Relaxed structures from a DFT study of the asymmetric 21.8° grain boundary (1 -5 3)/(1 -17 5) (Σ21) in CsCl-type NiAl

They can include metastable forms and reference structures, such as a clean host or a free molecule. Learned potentials proposed many of the starting structures, and made any amorphous part.

A form of the boundary (191 Al and 191 Ni atoms), relaxed in r2SCAN:
382
Lattice="10.7152 0 0.0096 5.3576 13.584 0.0055 0.1704 -2.1594 31.5284" pbc="T T T"
Ni 2.679 6.792 0
Ni 8.017 2.213 0.175
Al 10.334 10.444 0.178
Ni 1.951 0.47 0.285
Al 10.34 1.34 0.279
Al 4.979 5.857 0.304
Ni 12.613 9.508 0.531
Ni 7.277 4.918 0.584
Al 9.577 13.145 0.66
Ni 11.911 3.188 0.819
Al 9.576 4.025 0.779
Al 4.186 8.594 0.809
Ni 6.512 7.691 0.975
Ni 11.838 12.241 1.05
Al 3.469 2.255 1.158
Al 8.806 6.777 1.179
Ni 11.131 5.872 1.349
Al 14.118 11.317 1.316
Ni 5.754 10.45 1.395
Ni 5.72 1.334 1.529
Al 8.05 9.554 1.58
Al 2.706 4.96 1.674
Al 8.005 0.44 1.904
Ni 10.335 8.625 1.859
Ni 4.985 4.006 2.043
Al 7.298 12.288 1.999
Ni 15.632 13.174 2.002
Al 12.627 7.691 2.169
Al 7.272 3.087 2.358
Ni 9.591 11.365 2.368
Al 1.218 1.391 2.492
Ni 4.202 6.751 2.497
Ni 9.541 2.176 2.629
Al 6.514 5.846 2.685
Al 11.851 10.421 2.686
Ni 3.517 0.451 2.866
Ni 8.816 4.865 2.947
Ni 14.09 9.525 3.035
Al 11.149 4.038 3.052
Al 5.722 8.628 3.076
Ni 8.042 7.769 3.285
Al 11.114 13.126 3.259
Ni 2.774 3.157 3.368
Al 10.336 6.763 3.496
Al 4.911 11.351 3.551
Ni 13.352 12.23 3.585
Ni 7.249 10.542 3.667
Al 5.011 2.202 3.801
Ni 12.635 5.893 3.835
Al 9.552 9.581 4.057
Ni 6.545 13.187 4.064
Al 4.216 4.984 4.223
Ni 7.315 1.257 4.251
Ni 11.798 8.59 4.319
Ni 6.475 3.998 4.498
Ni 11.24 2.2 4.6
Al 8.8 12.21 4.563
Al 3.395 7.692 4.662
Al 9.644 0.359 4.784
Ni 5.748 6.828 4.779
Ni 11.154 11.233 4.873
Al 2.727 1.33 5.004
Al 8.792 3.123 4.964
Al 8.014 5.929 4.96
Ni 10.419 4.995 5.148
Ni 4.932 9.511 5.15
Al 13.462 10.408 5.338
Al 7.273 8.845 5.369
Ni 4.979 0.257 5.478
Al 1.904 4.095 5.489
Ni 9.533 7.702 5.535
Al 6.347 11.506 5.705
Al 12.64 12.921 5.93
Ni 4.116 3.278 5.994
Al 11.883 6.769 5.995
Al 6.256 2.179 6.367
Ni 1.014 0.283 6.459
Ni 3.443 5.962 6.453
Al 11.207 9.219 6.543
Al 5.854 5.072 6.579
Ni 10.407 2.762 6.739
Al 5.036 7.712 6.857
Ni 14.949 12.292 6.935
Ni 8.347 1.217 6.978
Ni 8.781 5.012 6.96
Ni 7.426 7.22 6.999
Ni 13.525 8.55 7.037
Al 10.26 11.534 7.062
Al 3.363 -0.003 7.277
Ni 6.007 9.86 7.313
Al 1.996 2.335 7.453
Al 11.13 4.792 7.649
Ni 12.633 10.957 7.666
Al 9.715 7.162 7.828
Ni 5.922 -0.044 7.907
Al 8.183 9.5 7.939
Ni 4.39 2.087 8.203
Al 6.504 12.067 8.179
Al 10.359 0.869 8.274
Ni 2.817 4.454 8.306
Al 8.838 3.232 8.46
Ni 12.089 6.898 8.478
Al 14.92 10.447 8.695
Al 8.127 -0.601 8.832
Al 7.313 5.69 8.75
Ni 10.418 9.488 8.781
Ni 5.942 8.041 8.93
Ni 8.81 11.724 8.971
Ni 1.959 0.555 9.127
Al 6.66 1.836 9.135
Al 3.744 6.716 9.147
Al 5.112 4.197 9.204
Ni 11.198 2.986 9.321
Al 12.742 9.065 9.446
Ni 9.662 5.375 9.518
Ni 8.239 7.77 9.668
Al 11.222 11.559 9.686
Ni 6.546 10.259 9.79
Al 4.327 0.298 9.888
Ni 15.683 12.648 9.952
Ni 8.87 1.45 10.143
Al 2.82 2.709 10.064
Al 12.038 5.135 10.214
Ni 7.362 3.843 10.346
Al 10.526 7.546 10.405
Ni 5.806 6.208 10.526
Ni 4.287 8.782 10.545
Al 8.885 9.936 10.635
Ni 13.495 11.153 10.603
Ni 6.628 -0.01 10.782
Al 7.325 12.355 10.818
Al 11.175 1.174 10.983
Ni 5.09 2.406 10.958
Ni 3.591 4.85 11.045
Al 9.67 3.567 11.161
Ni 12.838 7.25 11.151
Al 8.131 5.984 11.348
Al 6.583 8.392 11.411
Ni 11.239 9.697 11.381
Al 5.034 10.844 11.612
Ni 9.687 12.084 11.583
Al 8.863 -0.349 11.786
Ni 2.802 0.904 11.762
Ni 12.004 3.329 11.927
Al 7.35 2.052 11.965
Al 5.82 4.468 12.129
Ni 10.465 5.721 12.101
Al 4.299 6.933 12.227
Ni 8.925 8.114 12.291
Al 13.495 9.347 12.339
Ni 7.341 10.526 12.458
Al 11.971 11.762 12.497
Ni 0.447 -0.627 12.673
Al 5.081 0.589 12.666
Al 3.557 3.016 12.816
Ni 9.642 1.759 12.855
Al 12.766 5.439 12.946
Ni 8.118 4.156 13.011
Al 11.245 7.845 13.095
Ni 6.575 6.601 13.159
Ni 5.059 9.026 13.303
Al 9.685 10.254 13.289
Al 2.786 -0.915 13.47
Ni 14.234 11.435 13.482
Ni 7.343 0.256 13.637
Al 1.26 1.505 13.646
Ni 5.816 2.679 13.795
Al 10.449 3.906 13.816
Ni 4.296 5.108 13.936
Al 8.907 6.311 13.989
Ni 13.497 7.527 14.054
Al 7.374 8.725 14.143
Ni 11.977 9.943 14.18
Al 5.831 11.14 14.331
Ni 10.44 12.364 14.344
Al 9.647 -0.036 14.522
Ni 3.554 1.202 14.514
Al 8.109 2.373 14.698
Ni 2.035 3.623 14.655
Ni 11.226 6.035 14.79
Al 6.583 4.795 14.854
Al 5.056 7.21 15.001
Ni 9.703 8.441 14.963
Al 14.247 9.62 15.15
Ni 8.159 10.859 15.145
Ni 1.263 -0.307 15.328
Al 12.708 12.039 15.316
Al 5.822 0.874 15.48
Ni 10.434 2.098 15.511
Al 4.298 3.294 15.63
Ni 8.907 4.504 15.679
Al 2.778 5.713 15.764
Ni 7.364 6.922 15.849
Al 11.974 8.132 15.899
Ni 5.837 9.328 16.018
Al 10.45 10.553 16.048
Al 3.563 -0.612 16.212
Ni 15.008 11.734 16.2
Ni 8.113 0.567 16.384
Al 2.025 1.806 16.379
Al 11.215 4.216 16.527
Ni 6.568 2.986 16.566
Ni 5.046 5.391 16.738
Al 9.688 6.631 16.675
Al 8.162 9.053 16.831
Ni 14.237 7.803 16.873
Ni 12.717 10.224 17.014
Al 6.624 11.463 17.006
Ni 5.831 -0.937 17.184
Al 10.44 0.286 17.197
Ni 4.294 1.483 17.348
Al 8.897 2.701 17.386
Ni 2.774 3.9 17.474
Al 7.364 5.115 17.54
Ni 11.975 6.318 17.593
Al 5.822 7.52 17.713
Ni 10.455 8.748 17.733
Al 15.012 9.922 17.882
Ni 8.928 11.171 17.891
Ni 2.038 -0.009 18.046
Al 13.485 12.342 18.058
Al 6.586 1.172 18.239
Ni 11.212 2.401 18.225
Al 5.026 3.581 18.433
Ni 9.696 4.825 18.369
Ni 8.153 7.27 18.517
Al 3.506 5.988 18.583
Al 12.715 8.411 18.712
Ni 6.629 9.667 18.673
Al 11.19 10.837 18.863
Ni 15.824 12.053 18.855
Al 4.301 -0.336 19.032
Ni 8.931 0.9 19.071
Al 2.777 2.079 19.19
Ni 7.347 3.312 19.238
Al 11.972 4.494 19.301
Ni 5.806 5.706 19.428
Al 10.451 6.959 19.399
Ni 4.267 8.097 19.601
Al 8.921 9.374 19.563
Al 7.408 11.775 19.742
Ni 13.469 10.522 19.766
Ni 6.585 -0.658 19.945
Al 11.237 0.583 19.916
Ni 5.032 1.729 20.147
Al 9.688 3.034 20.117
Al 8.14 5.443 20.181
Ni 3.433 4.176 20.377
Al 6.602 7.859 20.367
Ni 12.681 6.576 20.483
Al 5.096 10.252 20.545
Ni 11.182 9.02 20.57
Al 8.946 -0.929 20.711
Ni 9.643 11.436 20.747
Ni 2.776 0.273 20.925
Al 7.387 1.49 20.893
Ni 11.984 2.644 20.984
Ni 10.466 5.219 21.002
Al 5.745 3.88 21.124
Ni 8.91 7.583 21.182
Al 4.233 6.292 21.314
Ni 7.402 9.977 21.385
Al 13.451 8.717 21.465
Ni 0.588 -1.222 21.576
Al 11.945 11.128 21.64
Ni 9.725 1.167 21.738
Al 5.049 -0.133 21.842
Ni 8.033 3.656 21.86
Ni 6.609 6.052 22.01
Al 3.529 2.362 22.082
Ni 5.073 8.44 22.207
Al 11.159 7.23 22.324
Al 12.528 4.71 22.382
Al 9.611 9.59 22.393
Ni 14.313 10.871 22.401
Ni 7.461 -0.297 22.558
Ni 10.33 3.385 22.598
Ni 5.853 1.938 22.747
Al 8.144 12.028 22.696
Al 1.352 0.979 22.833
Al 8.958 5.736 22.778
Ni 4.183 4.528 23.051
Al 7.433 8.195 23.069
Ni 13.455 6.972 23.222
Al 9.767 -0.64 23.349
Ni 11.882 9.34 23.325
Al 5.912 10.558 23.254
Al 8.088 1.926 23.589
Ni 10.35 11.47 23.622
Al 6.556 4.264 23.701
Ni 3.639 0.469 23.862
Al 5.142 6.635 23.879
Al 14.276 9.091 24.076
Ni 10.264 1.566 24.215
Al 12.909 11.429 24.252
Al 6.011 -0.107 24.466
Ni 2.746 2.877 24.491
Ni 8.845 4.206 24.529
Ni 1.323 -0.865 24.593
Ni 7.49 6.415 24.568
Ni 7.925 10.21 24.55
Al 11.236 3.715 24.671
Ni 5.864 8.664 24.79
Al 10.418 6.354 24.95
Al 5.065 2.207 24.985
Ni 12.828 5.464 25.075
Ni 15.257 11.143 25.069
Al 10.015 9.247 25.161
Al 4.388 4.658 25.534
Ni 12.156 8.148 25.534
Al 3.632 -1.494 25.598
Al 9.924 -0.079 25.823
Ni 6.739 3.724 25.993
Al 14.367 7.332 26.039
Ni 11.293 11.169 26.051
Al 2.809 1.018 26.19
Al 8.998 2.582 26.159
Ni 11.34 1.916 26.379
Ni 5.852 6.431 26.38
Al 13.545 10.096 26.525
Al 8.257 5.497 26.569
Al 7.479 8.304 26.565
Ni 5.117 0.194 26.655
Ni 10.523 4.598 26.749
Al 6.627 11.067 26.744
Al 12.877 3.734 26.866
Ni 5.031 9.226 26.929
Al 7.472 -0.784 26.965
Ni 9.796 7.429 27.031
Ni 4.473 2.836 27.21
Al 12.055 6.442 27.305
Ni 8.957 10.169 27.278
Ni 9.726 -1.761 27.465
Al 6.719 1.846 27.471
Ni 3.636 5.533 27.693
Al 11.26 9.224 27.727
Ni 2.919 -0.804 27.944
Ni 9.022 0.884 27.861
Al 11.36 0.076 27.977
Al 5.936 4.663 28.032
Ni 8.229 3.658 28.243
Ni 13.497 8.269 28.16
Al 5.157 -1.7 28.269
Ni 2.182 1.901 28.493
Al 10.549 2.798 28.452
Al 5.122 7.388 28.476
Ni 7.455 6.562 28.582
Ni 12.755 10.975 28.663
Al 4.421 1.005 28.843
Al 9.758 5.58 28.844
Ni 6.731 9.251 28.9
Ni 12.07 4.675 29.032
Al 15.053 10.035 29.036
Ni 6.681 0.061 29.16
Al 8.999 8.34 29.17
Al 3.645 3.735 29.36
Ni 0.639 -1.748 29.526
Al 8.973 -0.862 29.53
Ni 11.286 7.42 29.485
Al 8.267 10.986 29.625
Ni 5.937 2.802 29.67
Al 8.221 1.872 29.948
Al 13.566 6.467 29.855
Ni 10.552 10.092 29.999
Ni 10.518 0.976 30.133
Al 2.154 0.109 30.213
Ni 5.141 5.554 30.18
Al 7.466 4.65 30.349
Al 12.803 9.171 30.37
Ni 4.433 -0.814 30.478
Ni 9.759 3.736 30.553
Al 12.086 2.832 30.72
Al 6.695 7.401 30.749
Ni 4.36 8.239 30.709
Al 6.695 -1.719 30.868
Ni 8.994 6.509 30.944
Ni 3.658 1.918 30.998
Al 11.292 5.569 31.224
Al 5.931 10.086 31.249
Ni 14.32 10.956 31.244
Al 5.938 0.983 31.35
Ni 8.254 9.213 31.353

A form of the boundary (197 Al and 197 Ni atoms), relaxed in r2SCAN:
394
Lattice="10.7152 0 -0.0007 5.3576 13.584 -0.0043 -1.1406 2.5114 32.4088" pbc="T T T"
Ni 2.679 6.792 0
Ni 8.003 2.303 0.112
Al 10.308 1.405 0.247
Al 10.354 10.409 0.231
Al 4.97 5.853 0.3
Ni 1.919 0.459 0.367
Ni 7.241 4.957 0.59
Ni 12.648 9.481 0.576
Al 9.553 4.119 0.709
Al 9.576 13.128 0.674
Ni 11.889 3.228 0.785
Al 4.217 8.542 0.833
Ni 6.518 7.621 1.042
Al 3.449 2.28 1.11
Ni 11.857 12.236 1.062
Al 8.815 6.77 1.206
Ni 11.14 5.938 1.332
Al 14.133 11.32 1.317
Ni 5.708 1.381 1.492
Ni 5.757 10.373 1.465
Al 2.701 4.988 1.634
Al 8.065 9.466 1.652
Al 7.991 0.476 1.777
Ni 10.377 8.579 1.922
Ni 15.699 13.161 1.88
Ni 4.948 4.051 1.982
Al 7.298 12.237 2.06
Al 12.651 7.667 2.217
Al 7.232 3.152 2.334
Ni 9.505 2.314 2.447
Ni 9.566 11.318 2.389
Al 1.169 1.413 2.477
Ni 4.229 6.706 2.558
Al 11.84 10.415 2.726
Ni 3.456 0.504 2.813
Al 6.519 5.792 2.808
Al 11.158 4.099 2.927
Ni 8.793 4.891 2.989
Ni 14.141 9.466 2.992
Al 5.752 8.553 3.169
Al 11.068 13.164 3.211
Ni 2.734 3.196 3.284
Ni 8.055 7.603 3.408
Ni 13.314 12.262 3.522
Al 10.344 6.745 3.593
Al 4.942 11.345 3.57
Al 4.981 2.287 3.705
Ni 7.269 10.471 3.75
Ni 12.708 5.835 3.846
Al 9.497 0.487 4.037
Ni 7.229 1.364 4.08
Al 9.548 9.496 4.081
Ni 6.498 13.23 4.136
Al 4.273 4.925 4.28
Ni 11.824 8.561 4.385
Ni 11.105 2.315 4.503
Al 8.764 12.321 4.531
Ni 6.562 3.9 4.71
Al 3.425 7.667 4.722
Ni 10.999 11.365 4.919
Al 2.66 1.425 4.951
Ni 10.479 4.818 5.02
Ni 5.763 6.745 4.954
Al 13.278 10.387 5.128
Al 8.115 5.712 5.238
Ni 4.951 9.538 5.243
Ni 4.913 0.509 5.349
Al 8.87 2.99 5.295
Al 1.975 3.997 5.467
Al 7.283 8.672 5.458
Ni 14.862 12.244 5.657
Ni 9.542 7.665 5.787
Al 6.49 11.454 5.828
Al 12.616 13.093 5.819
Ni 4.242 3.105 5.965
Al 11.824 6.708 5.966
Al 0.288 0.561 6.151
Ni 8.718 10.541 6.154
Al 6.466 2.015 6.481
Ni 3.34 5.877 6.458
Al 10.982 9.488 6.519
Ni 7.931 13.38 6.709
Al 5.634 5.033 6.829
Ni 10.975 2.853 6.897
Ni 13.252 8.599 6.94
Al 10.205 12.34 7.038
Ni 7.352 6.994 7.109
Al 4.919 7.768 7.07
Ni 9.683 5.24 7.161
Ni 8.85 1.163 7.302
Al 4.059 10.442 7.269
Ni 7.632 3.828 7.42
Ni 12.469 11.098 7.415
Ni 6.509 9.696 7.483
Al 2.587 2.268 7.585
Ni 4.641 1.135 7.838
Ni 5.481 12.337 7.775
Al 12.002 4.811 7.887
Al 10.442 7.2 8.13
Al 8.853 9.29 8.171
Ni 12.079 13.34 8.265
Al 7.656 11.71 8.38
Ni 3.687 4.414 8.52
Al 0.432 0.941 8.632
Al 9.616 3.291 8.712
Ni 2.169 6.888 8.716
Al 8.158 5.673 8.948
Ni 11.304 9.279 8.985
Al 14.298 12.851 9.116
Al 7.366 1.798 9.231
Al 6.677 7.963 9.181
Ni 9.863 11.597 9.274
Ni 8.106 13.951 9.318
Al 5.923 4.098 9.43
Al 5.35 10.469 9.422
Ni 1.263 3.006 9.503
Al 4.428 6.493 9.64
Al 2.967 9.024 9.609
Ni 10.484 5.385 9.767
Al 12.16 11.401 9.929
Ni 9.039 7.728 10.038
Ni 7.575 10.021 10.146
Al 10.512 13.82 10.088
Al 3.661 2.563 10.154
Ni 5.921 12.642 10.245
Ni 9.619 1.45 10.39
Ni 8.099 3.777 10.544
Al 2.154 5.074 10.461
Al 11.388 7.482 10.681
Ni 6.652 6.164 10.798
Ni 5.133 8.588 10.931
Al 9.861 9.843 10.909
Ni 3.677 11.063 11.01
Ni 12.819 13.522 11.019
Al 8.252 12.246 11.05
Al 1.324 1.155 11.201
Ni 5.919 2.323 11.241
Ni 4.416 4.674 11.318
Al 10.479 3.534 11.395
Ni 2.931 7.182 11.484
Al 8.966 5.886 11.625
Ni 12.18 9.593 11.641
Al 7.452 8.286 11.821
Ni 10.587 12.012 11.856
Al 5.969 10.757 11.954
Al 15.086 13.189 12.031
Ni 9.022 14.431 11.98
Ni 2.143 3.252 12.128
Al 8.172 1.999 12.223
Al 6.653 4.384 12.408
Ni 11.33 5.659 12.358
Al 5.136 6.788 12.562
Ni 9.805 8.032 12.599
Al 3.647 9.248 12.69
Ni 8.274 10.437 12.753
Al 12.836 11.693 12.778
Ni 6.694 12.916 12.87
Al 11.29 14.096 12.928
Ni 10.491 1.721 13.078
Al 4.391 2.925 13.092
Al 2.896 5.334 13.233
Ni 8.964 4.078 13.289
Al 12.11 7.756 13.401
Ni 7.429 6.476 13.471
Ni 5.91 8.927 13.619
Al 10.583 10.172 13.562
Ni 4.377 11.364 13.743
Al 9.012 12.602 13.719
Al 2.119 1.442 13.886
Ni 13.562 13.766 13.892
Ni 6.656 2.584 14.068
Al 0.598 3.832 14.065
Ni 5.142 5.003 14.256
Al 9.776 6.213 14.267
Ni 3.636 7.424 14.389
Al 8.236 8.634 14.446
Ni 12.831 9.857 14.488
Al 6.703 11.082 14.591
Ni 11.301 12.284 14.613
Al 5.161 13.487 14.755
Ni 9.766 14.706 14.791
Al 8.975 2.284 14.958
Ni 2.89 3.537 14.962
Al 7.442 4.686 15.144
Ni 1.371 5.939 15.094
Ni 10.56 8.35 15.233
Al 5.911 7.12 15.303
Al 4.384 9.549 15.445
Ni 9.024 10.78 15.393
Al 13.571 11.958 15.586
Ni 7.487 13.214 15.574
Al 12.043 14.365 15.749
Ni 0.593 2.03 15.759
Al 5.155 3.2 15.929
Ni 9.776 4.406 15.958
Al 3.628 5.622 16.08
Ni 8.235 6.819 16.12
Al 2.107 8.043 16.205
Ni 6.695 9.267 16.29
Al 11.302 10.464 16.33
Ni 5.154 11.68 16.452
Al 9.775 12.886 16.48
Al 2.887 1.72 16.66
Ni 14.337 14.056 16.651
Ni 7.443 2.872 16.835
Al 1.359 4.128 16.823
Ni 5.906 5.306 17.016
Al 10.547 6.537 16.964
Al 9.019 8.966 17.106
Ni 4.37 7.736 17.176
Ni 13.559 10.147 17.315
Al 7.488 11.4 17.266
Ni 12.04 12.549 17.447
Al 5.955 13.802 17.451
Ni 5.164 1.38 17.619
Al 9.769 2.599 17.654
Ni 3.629 3.802 17.796
Al 8.227 5.004 17.819
Ni 2.099 6.229 17.921
Al 6.694 7.452 17.963
Ni 11.294 8.662 18.02
Al 5.154 9.873 18.142
Ni 9.788 11.083 18.154
Al 14.332 12.254 18.345
Ni 8.274 13.502 18.341
Ni 1.368 2.32 18.517
Al 12.811 14.644 18.523
Al 5.918 3.484 18.691
Ni 10.553 4.722 18.666
Al 4.347 5.914 18.848
Ni 9.02 7.159 18.791
Ni 7.501 9.609 18.938
Al 2.82 8.33 19.008
Ni 5.966 12.008 19.12
Al 12.034 10.752 19.176
Al 10.539 13.161 19.318
Ni 4.44 14.365 19.331
Al 3.64 1.99 19.482
Ni 8.236 3.17 19.539
Al 2.094 4.393 19.632
Ni 6.656 5.649 19.656
Al 11.283 6.838 19.72
Ni 5.125 8.054 19.81
Al 9.794 9.298 19.848
Al 8.277 11.702 20.002
Ni 3.6 10.427 20.052
Al 6.758 14.087 20.187
Ni 12.787 12.834 20.281
Ni 5.908 1.655 20.43
Al -0.156 2.896 20.379
Al 8.961 5.329 20.455
Ni 4.343 4.073 20.554
Al 7.478 7.8 20.588
Ni 2.75 6.492 20.768
Al 5.965 10.199 20.785
Ni 11.999 8.904 20.925
Al 4.451 12.552 21.014
Ni 10.514 11.412 21.092
Ni 9.011 13.763 21.169
Al 13.606 14.931 21.209
Ni 2.111 2.564 21.39
Al 6.678 3.84 21.359
Ni 11.253 5.023 21.4
Al 5.069 6.243 21.5
Ni 9.797 7.498 21.478
Ni 8.278 9.921 21.611
Al 3.542 8.604 21.728
Al 12.776 11.012 21.948
Ni 6.831 12.308 21.865
Ni 5.311 14.636 22.019
Ni 9.009 3.444 22.164
Al 4.418 2.266 22.322
Ni 7.355 6.065 22.263
Al 11.269 13.523 22.255
Ni 5.891 8.358 22.371
Al 2.77 4.685 22.48
Ni 4.446 10.701 22.642
Al 11.963 7.062 22.8
Al 10.502 9.593 22.77
Ni 13.667 13.08 22.907
Al 9.58 5.617 22.987
Al 9.007 11.988 22.979
Ni 6.824 2.135 23.091
Ni 5.067 4.489 23.136
Al 8.253 8.123 23.229
Al 7.564 14.288 23.178
Al 0.632 3.235 23.294
Ni 3.626 6.807 23.424
Al 6.772 10.412 23.461
Ni 12.761 9.198 23.694
Al 5.314 12.795 23.697
Al 14.498 15.145 23.778
Ni 11.243 11.672 23.889
Al 7.275 4.376 24.029
Ni 2.851 2.746 24.145
Al 6.077 6.796 24.239
Al 4.488 8.886 24.28
Al 2.928 11.275 24.522
Ni 9.449 3.749 24.635
Ni 10.289 14.951 24.572
Al 12.343 13.818 24.825
Ni 8.421 6.39 24.926
Ni 2.461 4.988 24.995
Ni 7.298 12.258 24.989
Al 10.871 5.643 25.14
Ni 6.08 14.923 25.107
Ni 5.247 10.846 25.248
Al 10.011 8.318 25.339
Ni 7.578 9.092 25.3
Al 4.725 3.746 25.371
Ni 1.678 7.487 25.469
Ni 3.955 13.232 25.512
Al 9.296 11.052 25.58
Ni 6.999 2.706 25.7
Al 3.948 6.598 25.89
Al 8.464 14.071 25.929
Ni 11.59 10.209 25.951
Ni 6.212 5.545 26.255
Al 14.642 15.525 26.258
Al 3.106 9.378 26.444
Ni 10.688 12.981 26.444
Al 2.314 2.993 26.591
Al 8.44 4.631 26.581
Ni 5.388 8.421 26.623
Ni 0.068 3.842 26.753
Al 12.955 12.089 26.943
Al 7.647 7.414 26.952
Al 6.06 13.096 27.115
Ni 10.017 15.577 27.06
Ni 9.979 6.548 27.167
Al 6.815 10.374 27.171
Al 1.652 5.699 27.282
Ni 4.451 11.268 27.39
Ni 3.931 4.721 27.49
Ni 9.167 9.341 27.455
Al 12.27 14.661 27.459
Al 11.505 8.419 27.688
Ni 8.368 12.186 27.699
Al 6.166 3.765 27.878
Ni 3.825 13.771 27.906
Ni 3.106 7.525 28.025
Al 10.657 11.161 28.129
Ni 8.432 2.856 28.273
Al 5.382 6.59 28.329
Ni 7.701 14.722 28.33
Al 5.433 15.599 28.372
Ni 2.222 10.251 28.563
Ni 7.661 5.615 28.66
Al 9.949 13.799 28.705
Al 9.988 4.741 28.84
Al 4.586 9.34 28.816
Ni 1.616 3.824 28.887
Ni 6.875 8.483 29.001
Ni 12.196 12.89 29.125
Al 3.862 2.921 29.198
Al 9.178 7.533 29.241
Ni 0.789 6.619 29.417
Ni 6.137 11.194 29.421
Al 3.772 11.986 29.483
Al 8.411 10.294 29.602
Ni 11.474 15.582 29.596
Al 3.09 5.67 29.683
Ni 10.701 9.38 29.852
Al 13.761 14.673 29.932
Ni 5.364 4.768 30.02
Ni 5.425 13.772 29.962
Al 7.698 12.934 30.075
Al 2.279 8.419 30.193
Al 7.632 3.849 30.349
Ni 9.982 12.035 30.428
Ni -0.769 2.925 30.529
Ni 4.553 7.507 30.488
Al 6.939 15.609 30.632
Al 6.865 6.62 30.757
Al 12.229 11.098 30.775
Ni 9.173 5.713 30.944
Ni 9.222 14.705 30.917
Al 0.797 4.766 31.092
Ni 3.79 10.148 31.077
Al 6.115 9.316 31.203
Ni 3.073 3.85 31.348
Al 11.481 13.806 31.3
Ni 8.412 8.465 31.368
Al 10.713 7.544 31.576
Ni 3.041 12.858 31.624
Al 5.354 2.958 31.735
Al 5.377 11.967 31.701
Ni 2.282 6.605 31.834
Ni 7.689 11.129 31.82
Ni 13.011 15.627 32.042
Al 9.96 10.233 32.109
Al 4.576 5.677 32.179
Al 4.622 14.681 32.162
Ni 6.927 13.783 32.297
